Relaxed structures from a DFT study of an adatom of Cu on free-standing monolayer phosphorene

They can include metastable forms and reference structures, such as a clean host or a free molecule. Learned potentials proposed many of the starting structures, and made any amorphous part.

A slab (CuP144, charge -1), relaxed in r2SCAN+rVV10:
145
Lattice="19.7268 0 0 0 27.5215 0 0 0 18" pbc="T T F"
P 1.714 25.607 7.194
P 18.013 25.607 7.193
P 1.674 21.011 7.433
P 18.054 21.011 7.433
P 0 22.451 7.359
P 1.648 16.442 7.536
P 4.934 16.442 7.543
P 8.221 16.442 7.544
P 11.506 16.442 7.545
P 14.793 16.442 7.543
P 18.08 16.442 7.536
P 0 17.908 7.508
P 3.291 17.912 7.515
P 6.578 17.912 7.52
P 9.864 17.913 7.519
P 13.149 17.912 7.52
P 16.436 17.912 7.515
P 4.942 21.025 7.472
P 8.218 21.041 7.482
P 11.51 21.041 7.482
P 14.785 21.025 7.472
P 3.302 22.502 7.479
P 6.573 22.512 7.464
P 9.864 22.508 7.471
P 13.154 22.512 7.464
P 16.426 22.502 7.479
P 4.909 25.706 7.491
P 8.219 25.66 7.493
P 11.508 25.66 7.493
P 14.818 25.706 7.49
P 0 26.958 7.494
P 6.581 27.137 7.542
P 9.864 27.13 7.533
P 13.147 27.137 7.541
P 3.252 27.167 7.498
P 16.475 27.167 7.498
P 8.212 2.725 7.642
P 11.515 2.725 7.642
P 1.643 11.858 7.624
P 4.931 11.863 7.619
P 8.22 11.865 7.617
P 11.507 11.865 7.617
P 14.796 11.863 7.62
P 18.084 11.858 7.624
P 0 13.328 7.599
P 3.285 13.329 7.599
P 6.575 13.333 7.596
P 9.864 13.335 7.596
P 13.153 13.333 7.596
P 16.442 13.329 7.599
P 4.916 2.716 7.668
P 14.811 2.716 7.668
P 0 4.217 7.743
P 3.265 4.175 7.718
P 6.56 4.185 7.675
P 9.864 4.187 7.664
P 13.167 4.185 7.675
P 16.462 4.175 7.719
P 1.643 7.277 7.71
P 4.934 7.295 7.667
P 8.218 7.295 7.662
P 11.509 7.295 7.662
P 14.793 7.295 7.667
P 18.084 7.277 7.71
P 0 8.745 7.69
P 3.281 8.753 7.675
P 6.577 8.768 7.654
P 9.864 8.761 7.656
P 13.15 8.768 7.654
P 16.446 8.753 7.675
P 1.599 2.713 7.803
P 18.128 2.714 7.804
P 1.593 24.871 9.285
P 18.135 24.871 9.285
P 0 23.366 9.383
P 1.64 20.245 9.54
P 18.088 20.245 9.54
P 6.557 23.349 9.546
P 13.17 23.35 9.546
P 9.864 0.377 9.645
P 1.644 15.66 9.642
P 4.932 15.658 9.646
P 8.22 15.657 9.648
P 11.507 15.657 9.648
P 14.795 15.658 9.647
P 18.083 15.66 9.642
P 0 18.773 9.577
P 3.285 18.776 9.588
P 6.576 18.764 9.597
P 9.864 18.769 9.594
P 13.151 18.764 9.597
P 16.442 18.776 9.588
P 4.936 20.238 9.571
P 8.218 20.236 9.578
P 11.509 20.236 9.579
P 14.791 20.238 9.571
P 9.864 23.333 9.555
P 3.264 23.353 9.556
P 16.464 23.353 9.557
P 4.911 24.813 9.555
P 8.216 24.798 9.563
P 11.511 24.799 9.563
P 14.817 24.814 9.555
P 3.2 0.405 9.669
P 6.579 0.357 9.651
P 13.148 0.357 9.651
P 16.527 0.404 9.668
P 4.92 1.795 9.714
P 8.214 1.838 9.702
P 11.514 1.838 9.702
P 14.807 1.794 9.714
P 6.578 9.605 9.737
P 9.864 9.604 9.737
P 13.15 9.605 9.737
P 1.646 11.074 9.729
P 4.934 11.075 9.722
P 8.221 11.074 9.718
P 11.506 11.074 9.718
P 14.793 11.075 9.722
P 18.081 11.074 9.729
P 0 14.191 9.673
P 3.287 14.19 9.673
P 6.576 14.188 9.672
P 9.864 14.186 9.673
P 13.151 14.188 9.672
P 16.44 14.19 9.673
P 0 5.031 9.831
P 3.306 5.011 9.806
P 6.574 5.007 9.764
P 9.864 5.004 9.753
P 13.153 5.007 9.763
P 16.421 5.011 9.806
P 1.664 6.489 9.815
P 4.939 6.488 9.759
P 8.22 6.473 9.753
P 11.507 6.474 9.753
P 14.788 6.488 9.759
P 18.063 6.489 9.815
P 0 9.606 9.764
P 3.291 9.604 9.753
P 16.436 9.604 9.753
Cu -0.002 26.687 9.758
P 1.776 2.096 9.953
P 17.95 2.096 9.953
P 0 1.12 10.807

A slab (CuP144, charge -1, net moment 2 μB), relaxed in r2SCAN+rVV10:
145
Lattice="19.7268 0 0 0 27.5215 0 0 0 18" pbc="T T F"
P 0.001 22.461 7.426
P 1.629 25.669 7.422
P 18.098 25.668 7.42
P 0 27.146 7.369
P 1.669 21.02 7.504
P 4.937 21.045 7.531
P 14.79 21.045 7.529
P 18.058 21.021 7.503
P 8.214 21.05 7.528
P 11.512 21.05 7.527
P 3.287 22.517 7.534
P 6.572 22.525 7.522
P 9.863 22.514 7.519
P 13.154 22.525 7.52
P 16.44 22.517 7.532
P 4.925 25.649 7.493
P 8.218 25.644 7.506
P 11.509 25.644 7.505
P 14.802 25.649 7.491
P 3.284 27.127 7.486
P 6.573 27.118 7.513
P 9.863 27.112 7.517
P 13.153 27.118 7.511
P 16.443 27.127 7.485
P 1.641 2.743 7.573
P 4.924 2.719 7.573
P 8.217 2.717 7.573
P 11.509 2.717 7.572
P 14.802 2.719 7.572
P 18.086 2.743 7.572
P 0 4.214 7.594
P 3.294 4.204 7.591
P 6.571 4.184 7.598
P 9.863 4.183 7.596
P 13.155 4.184 7.598
P 16.433 4.205 7.591
P 1.643 7.3 7.631
P 4.931 7.295 7.634
P 8.218 7.296 7.634
P 11.509 7.296 7.634
P 14.795 7.295 7.634
P 18.083 7.3 7.631
P 0 8.769 7.634
P 3.29 8.766 7.638
P 6.575 8.764 7.639
P 9.863 8.762 7.641
P 13.151 8.764 7.639
P 16.437 8.766 7.638
P 1.645 11.873 7.629
P 4.933 11.871 7.632
P 8.218 11.872 7.632
P 11.508 11.872 7.631
P 14.794 11.871 7.632
P 18.082 11.873 7.629
P 0 13.34 7.616
P 3.29 13.34 7.618
P 6.575 13.341 7.621
P 9.863 13.338 7.618
P 13.151 13.341 7.621
P 16.437 13.34 7.618
P 1.647 16.453 7.58
P 4.938 16.451 7.585
P 8.218 16.456 7.584
P 11.508 16.456 7.584
P 14.789 16.451 7.584
P 18.08 16.453 7.579
P 0 17.919 7.557
P 3.294 17.919 7.565
P 6.574 17.929 7.568
P 9.863 17.922 7.565
P 13.152 17.929 7.567
P 16.433 17.919 7.564
P 0 0.481 9.523
P 0 23.295 9.517
P 1.583 24.825 9.541
P 18.143 24.825 9.539
P 3.276 0.372 9.606
P 6.573 0.386 9.619
P 9.863 0.389 9.626
P 13.154 0.386 9.618
P 16.451 0.372 9.605
P 4.92 1.846 9.65
P 14.807 1.846 9.649
P 0 18.771 9.64
P 3.285 18.777 9.647
P 9.864 18.779 9.649
P 16.441 18.778 9.646
P 1.639 20.244 9.618
P 4.931 20.244 9.633
P 8.219 20.246 9.631
P 11.508 20.246 9.63
P 14.796 20.244 9.631
P 18.088 20.245 9.617
P 3.283 23.372 9.629
P 6.564 23.365 9.607
P 9.864 23.358 9.609
P 13.163 23.365 9.605
P 16.444 23.371 9.627
P 4.922 24.842 9.595
P 8.218 24.826 9.603
P 11.509 24.826 9.602
P 14.805 24.842 9.593
P 1.675 1.898 9.666
P 8.218 1.856 9.652
P 11.509 1.856 9.651
P 18.052 1.898 9.665
P 0 4.994 9.707
P 3.287 4.991 9.7
P 6.575 4.983 9.703
P 9.863 4.98 9.704
P 13.152 4.983 9.703
P 16.44 4.991 9.7
P 1.645 6.463 9.722
P 4.934 6.457 9.722
P 8.221 6.451 9.721
P 11.505 6.451 9.721
P 14.793 6.457 9.722
P 18.082 6.463 9.722
P 0 9.588 9.731
P 3.288 9.589 9.733
P 6.578 9.59 9.734
P 9.863 9.584 9.736
P 13.149 9.59 9.734
P 16.439 9.589 9.732
P 1.643 11.059 9.729
P 4.933 11.058 9.731
P 8.223 11.058 9.731
P 11.503 11.059 9.731
P 14.794 11.058 9.731
P 18.083 11.058 9.729
P 0 14.186 9.703
P 3.287 14.187 9.704
P 6.579 14.185 9.708
P 9.863 14.179 9.706
P 13.148 14.185 9.707
P 16.44 14.187 9.703
P 1.643 15.656 9.686
P 4.933 15.653 9.689
P 8.224 15.654 9.689
P 11.503 15.654 9.688
P 14.793 15.653 9.688
P 18.084 15.656 9.685
P 6.576 18.775 9.652
P 13.151 18.775 9.651
Cu -0.001 26.108 10.631

A slab (CuP144, charge -1), relaxed in HSE06:
145
Lattice="19.7035 0 0 0 27.4992 0 0 0 18" pbc="T T F"
P 1.703 25.574 7.182
P 18.001 25.574 7.183
P 0 22.435 7.342
P 1.668 20.992 7.414
P 4.936 21.004 7.449
P 14.768 21.004 7.449
P 18.036 20.992 7.414
P 6.565 22.488 7.437
P 9.852 22.486 7.445
P 13.138 22.488 7.437
P 0 13.323 7.549
P 3.281 13.325 7.547
P 6.567 13.329 7.544
P 9.852 13.332 7.543
P 13.137 13.329 7.544
P 16.422 13.325 7.547
P 1.645 16.432 7.501
P 4.928 16.433 7.507
P 8.211 16.432 7.507
P 11.492 16.432 7.507
P 14.776 16.433 7.507
P 18.059 16.432 7.501
P 0 17.897 7.477
P 3.287 17.901 7.484
P 6.57 17.901 7.489
P 9.852 17.902 7.487
P 13.134 17.901 7.489
P 16.417 17.901 7.484
P 8.208 21.02 7.457
P 11.495 21.02 7.457
P 3.298 22.478 7.454
P 16.406 22.478 7.454
P 8.208 25.63 7.456
P 11.496 25.63 7.456
P 4.898 25.676 7.459
P 14.806 25.676 7.46
P 0 26.915 7.511
P 3.242 27.136 7.461
P 6.57 27.105 7.496
P 9.852 27.099 7.489
P 13.134 27.105 7.497
P 16.461 27.136 7.461
P 4.908 2.712 7.612
P 8.202 2.719 7.583
P 11.502 2.719 7.583
P 14.795 2.712 7.613
P 6.552 4.179 7.615
P 9.852 4.181 7.6
P 13.152 4.179 7.615
P 1.642 7.273 7.647
P 4.93 7.293 7.599
P 8.208 7.293 7.593
P 11.495 7.293 7.593
P 14.774 7.293 7.599
P 18.061 7.273 7.648
P 0 8.74 7.624
P 3.277 8.75 7.608
P 16.426 8.75 7.608
P 6.57 8.766 7.587
P 9.852 8.759 7.588
P 13.134 8.766 7.587
P 1.641 11.854 7.567
P 4.925 11.859 7.562
P 8.21 11.862 7.558
P 11.493 11.862 7.558
P 14.778 11.859 7.562
P 18.062 11.854 7.567
P 0 4.219 7.692
P 3.263 4.177 7.661
P 16.44 4.176 7.661
P 1.598 2.718 7.763
P 18.105 2.718 7.763
P 1.608 24.832 9.263
P 18.095 24.832 9.264
P 0 23.345 9.359
P 0 18.751 9.539
P 3.281 18.755 9.548
P 16.422 18.755 9.548
P 1.638 20.223 9.508
P 4.931 20.216 9.535
P 8.208 20.215 9.541
P 11.495 20.215 9.541
P 14.773 20.216 9.535
P 18.066 20.223 9.508
P 3.264 23.324 9.522
P 6.551 23.328 9.506
P 9.852 23.315 9.515
P 13.153 23.328 9.506
P 16.439 23.324 9.522
P 4.905 24.791 9.515
P 8.206 24.78 9.519
P 11.497 24.78 9.519
P 14.798 24.791 9.515
P 3.195 0.406 9.607
P 6.572 0.359 9.59
P 9.852 0.379 9.584
P 13.132 0.359 9.59
P 16.509 0.406 9.608
P 4.912 1.794 9.648
P 8.204 1.839 9.634
P 11.499 1.839 9.634
P 14.792 1.794 9.648
P 4.929 11.065 9.649
P 8.211 11.065 9.644
P 11.492 11.065 9.644
P 14.775 11.065 9.649
P 0 14.174 9.613
P 3.283 14.173 9.613
P 6.568 14.171 9.612
P 9.852 14.17 9.613
P 13.136 14.171 9.612
P 16.421 14.173 9.614
P 1.642 15.643 9.591
P 4.926 15.64 9.595
P 8.21 15.639 9.595
P 11.493 15.639 9.595
P 14.777 15.64 9.595
P 18.062 15.643 9.591
P 6.569 18.743 9.557
P 9.852 18.749 9.554
P 13.134 18.743 9.557
P 3.305 5.015 9.734
P 6.567 5.009 9.687
P 9.852 5.005 9.674
P 13.136 5.009 9.688
P 16.399 5.014 9.734
P 1.664 6.492 9.741
P 4.937 6.491 9.68
P 8.211 6.473 9.671
P 11.492 6.473 9.671
P 14.767 6.491 9.68
P 18.04 6.492 9.741
P 0 9.596 9.686
P 3.288 9.595 9.675
P 6.571 9.596 9.66
P 9.852 9.595 9.659
P 13.133 9.596 9.66
P 16.415 9.595 9.675
P 1.644 11.063 9.657
P 18.059 11.063 9.657
P 0 5.036 9.76
Cu 0.003 26.729 9.807
P 1.794 2.115 9.898
P 17.91 2.115 9.898
P 0 1.229 10.818

A slab (CuP144, charge -1, net moment 2 μB), relaxed in HSE06:
145
Lattice="19.7035 0 0 0 27.4992 0 0 0 18" pbc="T T F"
P 1.663 21.007 7.435
P 4.93 21.016 7.445
P 8.205 21.03 7.446
P 11.499 21.03 7.447
P 14.773 21.016 7.447
P 18.04 21.006 7.436
P 0 22.451 7.373
P 6.56 22.5 7.443
P 9.852 22.497 7.44
P 13.144 22.5 7.445
P 4.908 25.624 7.441
P 8.207 25.621 7.44
P 11.498 25.621 7.441
P 14.796 25.625 7.444
P 1.619 25.653 7.412
P 18.082 25.655 7.413
P 0 27.136 7.361
P 3.274 27.106 7.446
P 1.64 2.743 7.498
P 4.914 2.716 7.499
P 8.207 2.711 7.496
P 11.497 2.711 7.498
P 14.789 2.715 7.504
P 18.063 2.742 7.501
P -0.001 4.213 7.513
P 3.29 4.206 7.509
P 6.562 4.178 7.519
P 9.852 4.178 7.516
P 13.143 4.178 7.522
P 16.413 4.205 7.513
P 1.641 7.297 7.546
P 18.062 7.296 7.547
P 1.642 11.863 7.55
P 0 13.33 7.537
P 3.284 13.33 7.54
P 6.565 13.33 7.543
P 9.852 13.327 7.54
P 13.139 13.33 7.544
P 16.419 13.33 7.541
P 1.644 16.441 7.501
P 4.929 16.433 7.504
P 8.21 16.435 7.503
P 11.494 16.436 7.503
P 14.774 16.433 7.505
P 18.06 16.441 7.502
P 0 17.908 7.479
P 3.29 17.905 7.483
P 6.566 17.909 7.486
P 9.852 17.904 7.483
P 13.138 17.909 7.487
P 16.413 17.905 7.485
P 3.287 22.496 7.463
P 16.417 22.496 7.464
P 6.557 27.089 7.451
P 9.852 27.09 7.451
P 13.147 27.09 7.454
P 16.429 27.109 7.451
P 4.924 7.291 7.551
P 8.208 7.292 7.551
P 11.496 7.292 7.552
P 14.78 7.291 7.553
P 0 8.765 7.552
P 3.285 8.763 7.557
P 6.565 8.76 7.559
P 9.852 8.757 7.559
P 13.139 8.76 7.561
P 16.418 8.763 7.558
P 4.924 11.86 7.553
P 8.208 11.861 7.553
P 11.496 11.861 7.554
P 14.779 11.86 7.555
P 18.062 11.863 7.551
P 3.27 0.391 9.546
P 6.561 0.391 9.539
P 9.851 0.387 9.54
P 13.142 0.392 9.542
P 0.001 0.507 9.473
P 9.852 18.758 9.549
P 1.635 20.227 9.534
P 4.924 20.226 9.535
P 8.208 20.224 9.53
P 11.495 20.224 9.531
P 14.78 20.225 9.537
P 18.069 20.227 9.535
P 0 23.254 9.463
P 3.283 23.328 9.549
P 6.551 23.335 9.518
P 9.852 23.327 9.515
P 13.153 23.335 9.519
P 16.421 23.328 9.549
P 1.58 24.788 9.501
P 4.911 24.81 9.525
P 8.206 24.793 9.515
P 11.498 24.793 9.516
P 14.793 24.81 9.527
P 18.125 24.788 9.502
P 16.434 0.392 9.551
P 1.673 1.924 9.587
P 4.915 1.859 9.569
P 8.208 1.856 9.561
P 11.494 1.856 9.563
P 14.788 1.858 9.574
P 18.032 1.923 9.591
P 0 4.993 9.615
P 3.281 4.991 9.606
P 6.565 4.982 9.607
P 9.852 4.976 9.605
P 13.138 4.982 9.609
P 16.423 4.992 9.609
P 8.211 6.447 9.621
P 11.492 6.447 9.622
P 1.641 6.463 9.625
P 4.927 6.455 9.625
P 14.777 6.456 9.628
P 18.063 6.464 9.627
P 0 9.579 9.64
P 3.282 9.581 9.64
P 6.568 9.581 9.639
P 9.852 9.576 9.638
P 13.135 9.581 9.641
P 16.422 9.581 9.642
P 4.925 11.049 9.639
P 8.212 11.05 9.636
P 11.491 11.05 9.636
P 14.779 11.05 9.64
P 1.64 11.05 9.637
P 18.064 11.05 9.638
P 0 14.175 9.612
P 3.281 14.177 9.612
P 6.568 14.172 9.613
P 9.852 14.165 9.611
P 13.135 14.172 9.614
P 16.423 14.177 9.613
P 1.639 15.646 9.595
P 4.926 15.642 9.596
P 8.213 15.639 9.591
P 11.49 15.639 9.592
P 14.778 15.642 9.597
P 18.065 15.646 9.596
P 0 18.751 9.553
P 3.281 18.759 9.553
P 6.567 18.755 9.553
P 13.137 18.755 9.554
P 16.423 18.759 9.554
Cu 0.002 26.107 10.639

A slab (CuP144, charge -2, net moment 1 μB), relaxed in r2SCAN+rVV10:
145
Lattice="19.7268 0 0 0 27.5215 0 0 0 18" pbc="T T F"
P 19.725 27.134 7.344
P 19.724 22.458 7.439
P 1.622 25.66 7.386
P 18.101 25.66 7.388
P 8.22 25.647 7.548
P 11.504 25.647 7.548
P 4.924 25.657 7.522
P 14.799 25.657 7.524
P 3.271 27.123 7.495
P 6.578 27.121 7.541
P 9.862 27.116 7.55
P 13.146 27.121 7.542
P 16.452 27.123 7.496
P 1.632 2.725 7.593
P 4.921 2.716 7.602
P 8.217 2.719 7.598
P 11.506 2.719 7.597
P 14.802 2.716 7.602
P 18.091 2.724 7.594
P -0.002 4.196 7.633
P 3.28 4.187 7.626
P 6.568 4.181 7.628
P 9.861 4.187 7.619
P 13.155 4.181 7.627
P 16.443 4.187 7.626
P 1.644 16.467 7.638
P 4.936 16.471 7.647
P 8.218 16.478 7.647
P 11.505 16.478 7.647
P 14.787 16.471 7.648
P 18.078 16.467 7.638
P 3.29 17.934 7.626
P 6.574 17.946 7.634
P 9.862 17.944 7.633
P 13.149 17.946 7.635
P 16.433 17.934 7.626
P 19.725 17.932 7.611
P 1.669 21.027 7.555
P 18.053 21.026 7.555
P 4.924 21.085 7.609
P 8.214 21.069 7.6
P 11.509 21.069 7.6
P 14.799 21.085 7.609
P 3.268 22.544 7.591
P 6.575 22.545 7.589
P 9.862 22.531 7.585
P 13.149 22.545 7.59
P 16.454 22.543 7.592
P 1.639 7.301 7.663
P 4.93 7.3 7.667
P 8.218 7.299 7.663
P 11.505 7.299 7.663
P 14.793 7.3 7.667
P 18.085 7.301 7.663
P -0.002 8.77 7.677
P 3.284 8.766 7.679
P 6.575 8.767 7.675
P 9.861 8.766 7.673
P 13.148 8.767 7.675
P 16.439 8.766 7.679
P 1.642 11.883 7.676
P 4.933 11.884 7.679
P 8.22 11.883 7.676
P 11.503 11.883 7.676
P 14.79 11.884 7.68
P 18.081 11.883 7.676
P -0.002 13.35 7.668
P 3.287 13.349 7.671
P 16.436 13.349 7.671
P 6.577 13.351 7.673
P 9.861 13.352 7.668
P 13.146 13.351 7.673
P -0.002 23.285 9.547
P 1.56 24.824 9.545
P 18.164 24.825 9.548
P 3.268 0.356 9.632
P 16.455 0.357 9.633
P -0.002 0.457 9.575
P 4.924 24.872 9.638
P 14.8 24.871 9.639
P 6.576 0.388 9.654
P 9.862 0.399 9.668
P 13.147 0.389 9.654
P 4.912 1.831 9.68
P 14.811 1.832 9.68
P 1.667 1.871 9.705
P 8.216 1.863 9.688
P 11.507 1.863 9.688
P 18.056 1.871 9.706
P 3.282 4.983 9.741
P 6.574 4.98 9.739
P 9.861 4.98 9.74
P 13.149 4.98 9.739
P 16.441 4.983 9.741
P 1.641 15.663 9.749
P 18.082 15.663 9.75
P -0.002 18.784 9.705
P 3.282 18.793 9.715
P 6.574 18.796 9.726
P 9.862 18.797 9.731
P 13.149 18.796 9.727
P 16.442 18.792 9.715
P 1.634 20.256 9.685
P 4.926 20.261 9.709
P 8.218 20.265 9.713
P 11.505 20.265 9.713
P 14.797 20.261 9.71
P 18.089 20.256 9.686
P 3.272 23.413 9.694
P 6.565 23.393 9.677
P 9.862 23.38 9.684
P 13.159 23.393 9.678
P 16.451 23.412 9.695
P 8.22 24.851 9.664
P 11.504 24.851 9.665
P -0.002 4.989 9.76
P 4.929 6.448 9.757
P 8.219 6.449 9.759
P 11.504 6.449 9.759
P 14.794 6.448 9.757
P 1.642 6.455 9.762
P 18.081 6.455 9.762
P -0.002 9.59 9.784
P 3.286 9.59 9.78
P 6.578 9.59 9.779
P 9.861 9.585 9.782
P 13.145 9.59 9.779
P 16.437 9.59 9.78
P 1.642 11.059 9.78
P 4.932 11.057 9.779
P 8.222 11.058 9.782
P 11.501 11.058 9.782
P 14.791 11.057 9.779
P 18.081 11.059 9.78
P -0.002 14.194 9.763
P 3.286 14.196 9.762
P 6.579 14.194 9.768
P 9.861 14.193 9.769
P 13.144 14.194 9.769
P 16.438 14.195 9.763
P 4.933 15.661 9.753
P 8.221 15.664 9.758
P 11.502 15.664 9.759
P 14.79 15.66 9.754
Cu 0 26.083 10.656

A slab (CuP144, charge -2, net moment 1 μB), relaxed in r2SCAN+rVV10:
145
Lattice="19.7268 0 0 0 27.5215 0 0 0 18" pbc="T T F"
P 1.715 25.589 7.212
P 18.015 25.587 7.203
P 0.002 22.441 7.41
P 1.675 21.003 7.49
P 4.945 21.018 7.528
P 8.219 21.034 7.535
P 11.511 21.034 7.535
P 14.785 21.018 7.529
P 18.055 21.004 7.491
P 3.304 22.491 7.527
P 6.576 22.503 7.512
P 9.865 22.498 7.519
P 13.155 22.503 7.513
P 16.426 22.491 7.528
P 8.221 25.645 7.505
P 11.508 25.644 7.504
P 4.914 25.687 7.504
P 14.814 25.686 7.501
P 0.001 26.946 7.485
P 3.257 27.145 7.492
P 6.583 27.122 7.537
P 9.864 27.114 7.527
P 13.145 27.122 7.533
P 16.471 27.144 7.485
P 4.92 2.71 7.632
P 8.213 2.718 7.602
P 11.516 2.719 7.601
P 14.81 2.711 7.63
P 6.563 4.18 7.622
P 9.864 4.18 7.608
P 13.167 4.181 7.621
P 1.645 7.286 7.649
P 4.938 7.304 7.604
P 8.22 7.304 7.594
P 11.51 7.304 7.593
P 14.792 7.304 7.603
P 18.085 7.286 7.649
P 0.002 8.754 7.628
P 3.284 8.761 7.614
P 6.58 8.778 7.589
P 9.865 8.77 7.59
P 13.15 8.778 7.588
P 16.447 8.762 7.613
P 1.645 11.878 7.594
P 4.934 11.882 7.588
P 8.222 11.885 7.582
P 11.508 11.885 7.582
P 14.796 11.882 7.587
P 18.085 11.878 7.594
P 0.002 13.346 7.589
P 3.288 13.347 7.587
P 16.442 13.347 7.587
P 6.577 13.351 7.583
P 9.865 13.354 7.58
P 13.153 13.351 7.582
P 1.649 16.453 7.569
P 4.937 16.453 7.575
P 8.223 16.453 7.573
P 11.507 16.453 7.573
P 14.793 16.453 7.574
P 18.081 16.453 7.569
P 0.002 17.917 7.556
P 3.294 17.921 7.563
P 6.58 17.922 7.566
P 9.865 17.921 7.563
P 13.15 17.922 7.566
P 16.436 17.921 7.563
P 0.002 4.208 7.699
P 3.267 4.167 7.67
P 16.463 4.167 7.669
P 1.602 2.706 7.778
P 18.129 2.706 7.779
P 1.595 24.877 9.316
P 18.138 24.879 9.308
P 0.001 23.374 9.43
P 6.583 0.368 9.643
P 9.865 0.392 9.636
P 13.146 0.368 9.638
P 0.002 18.767 9.638
P 3.288 18.771 9.648
P 16.442 18.77 9.648
P 1.642 20.24 9.604
P 4.939 20.232 9.635
P 8.221 20.231 9.641
P 11.51 20.231 9.641
P 14.791 20.232 9.635
P 18.088 20.239 9.605
P 9.865 23.342 9.604
P 3.265 23.364 9.601
P 6.56 23.356 9.595
P 13.17 23.357 9.595
P 16.465 23.367 9.601
P 4.915 24.821 9.585
P 8.218 24.807 9.593
P 11.512 24.807 9.592
P 14.815 24.823 9.583
P 3.205 0.417 9.658
P 16.525 0.417 9.654
P 4.925 1.806 9.69
P 14.805 1.805 9.688
P 8.216 1.851 9.678
P 11.514 1.851 9.677
P 6.578 5.018 9.711
P 9.865 5.016 9.698
P 13.152 5.017 9.709
P 4.944 6.498 9.702
P 8.223 6.484 9.694
P 11.507 6.483 9.693
P 14.785 6.499 9.701
P 0.002 9.601 9.713
P 3.294 9.601 9.703
P 6.581 9.6 9.686
P 9.865 9.599 9.686
P 13.149 9.6 9.685
P 16.436 9.6 9.702
P 1.648 11.067 9.696
P 4.938 11.068 9.688
P 8.224 11.068 9.683
P 11.507 11.068 9.683
P 14.792 11.068 9.687
P 18.082 11.067 9.696
P 0.002 14.178 9.682
P 3.29 14.177 9.682
P 6.579 14.175 9.681
P 9.865 14.173 9.681
P 13.151 14.174 9.681
P 16.44 14.177 9.682
P 1.646 15.646 9.672
P 4.936 15.644 9.677
P 8.223 15.643 9.677
P 11.507 15.643 9.677
P 14.794 15.644 9.676
P 18.084 15.646 9.672
P 6.58 18.758 9.658
P 9.865 18.764 9.655
P 13.15 18.758 9.658
P 0.002 5.042 9.781
P 3.31 5.025 9.753
P 16.42 5.026 9.752
P 1.666 6.499 9.76
P 18.064 6.499 9.759
Cu 19.708 26.705 9.756
P 1.782 2.108 9.936
P 17.946 2.108 9.935
P 0 1.143 10.797

A slab (CuP144, net moment 1 μB), relaxed in HSE06:
145
Lattice="19.7035 0 0 0 27.4992 0 0 0 18" pbc="T T F"
P 0.002 22.39 7.44
P 1.692 25.589 7.404
P 18.01 25.587 7.39
P 1.685 20.963 7.524
P 18.021 20.965 7.526
P 1.643 11.865 7.641
P 4.928 11.867 7.638
P 8.212 11.868 7.637
P 11.492 11.868 7.636
P 14.776 11.867 7.638
P 18.061 11.865 7.641
P 0 13.332 7.628
P 3.285 13.334 7.628
P 6.57 13.336 7.627
P 9.852 13.339 7.626
P 13.135 13.336 7.627
P 16.419 13.334 7.628
P 1.648 16.43 7.593
P 4.935 16.434 7.603
P 8.214 16.442 7.606
P 11.49 16.442 7.606
P 14.77 16.435 7.603
P 18.056 16.43 7.593
P 0 17.894 7.58
P 3.291 17.9 7.588
P 6.572 17.909 7.597
P 9.852 17.914 7.597
P 13.132 17.909 7.597
P 16.413 17.9 7.588
P 4.947 21.017 7.58
P 8.213 21.044 7.596
P 11.492 21.044 7.596
P 14.758 21.018 7.58
P 3.296 22.473 7.59
P 6.569 22.51 7.594
P 9.852 22.514 7.605
P 13.136 22.51 7.595
P 16.409 22.473 7.592
P 8.205 25.641 7.638
P 11.497 25.641 7.637
P 14.811 25.689 7.648
P 4.912 2.709 7.727
P 8.205 2.705 7.716
P 11.499 2.705 7.716
P 14.792 2.71 7.724
P 0.001 4.238 7.74
P 3.284 4.194 7.73
P 6.56 4.17 7.718
P 9.852 4.169 7.708
P 13.144 4.171 7.716
P 16.42 4.196 7.728
P 1.644 7.294 7.701
P 4.933 7.3 7.673
P 8.209 7.292 7.673
P 11.494 7.292 7.673
P 14.771 7.301 7.672
P 18.061 7.294 7.7
P 0 8.761 7.677
P 3.285 8.764 7.671
P 6.575 8.769 7.659
P 9.852 8.759 7.663
P 13.129 8.77 7.658
P 16.42 8.764 7.67
P 4.892 25.689 7.651
P -0.002 26.941 7.74
P 3.238 27.147 7.667
P 6.566 27.118 7.676
P 9.852 27.11 7.666
P 13.137 27.118 7.674
P 16.466 27.146 7.662
P 1.614 2.746 7.796
P 18.09 2.747 7.795
P 1.609 24.725 9.448
P 18.096 24.721 9.434
P 0.001 23.233 9.482
P 0.001 18.727 9.648
P 1.64 20.197 9.619
P 18.065 20.197 9.62
P 0 9.603 9.745
P 3.288 9.601 9.742
P 6.572 9.599 9.733
P 9.852 9.596 9.734
P 13.132 9.599 9.732
P 16.416 9.601 9.741
P 1.645 11.069 9.728
P 4.931 11.069 9.724
P 8.213 11.067 9.721
P 11.491 11.067 9.721
P 14.774 11.069 9.724
P 18.059 11.069 9.728
P 0 14.169 9.698
P 3.285 14.169 9.699
P 6.571 14.167 9.701
P 9.852 14.167 9.7
P 13.134 14.167 9.701
P 16.419 14.169 9.699
P 1.643 15.637 9.681
P 4.929 15.636 9.688
P 8.212 15.637 9.69
P 11.493 15.637 9.69
P 14.776 15.636 9.688
P 18.061 15.637 9.681
P 3.288 18.735 9.659
P 6.574 18.736 9.672
P 9.852 18.746 9.671
P 13.131 18.736 9.672
P 16.417 18.735 9.659
P 4.931 20.203 9.658
P 8.209 20.212 9.671
P 11.496 20.212 9.671
P 14.773 20.203 9.658
P 3.287 23.281 9.681
P 6.558 23.324 9.676
P 9.852 23.32 9.688
P 13.147 23.326 9.676
P 16.415 23.283 9.683
P 4.905 24.781 9.696
P 8.205 24.788 9.701
P 11.498 24.788 9.7
P 14.798 24.785 9.695
P 3.205 0.445 9.792
P 6.569 0.389 9.766
P 9.852 0.398 9.759
P 13.136 0.389 9.763
P 16.501 0.446 9.788
P 4.917 1.844 9.791
P 14.788 1.843 9.787
P 8.208 1.867 9.787
P 11.497 1.868 9.786
P 3.301 5.046 9.798
P 6.567 5.023 9.782
P 9.852 5.016 9.774
P 13.138 5.023 9.781
P 16.403 5.046 9.796
P 0 5.059 9.81
P 1.658 6.516 9.795
P 4.94 6.51 9.759
P 8.212 6.486 9.758
P 11.492 6.486 9.757
P 14.763 6.511 9.758
P 18.046 6.516 9.794
P 1.772 2.135 9.936
P 17.931 2.139 9.935
Cu 19.669 26.438 10.04
P -0.001 1.059 10.61
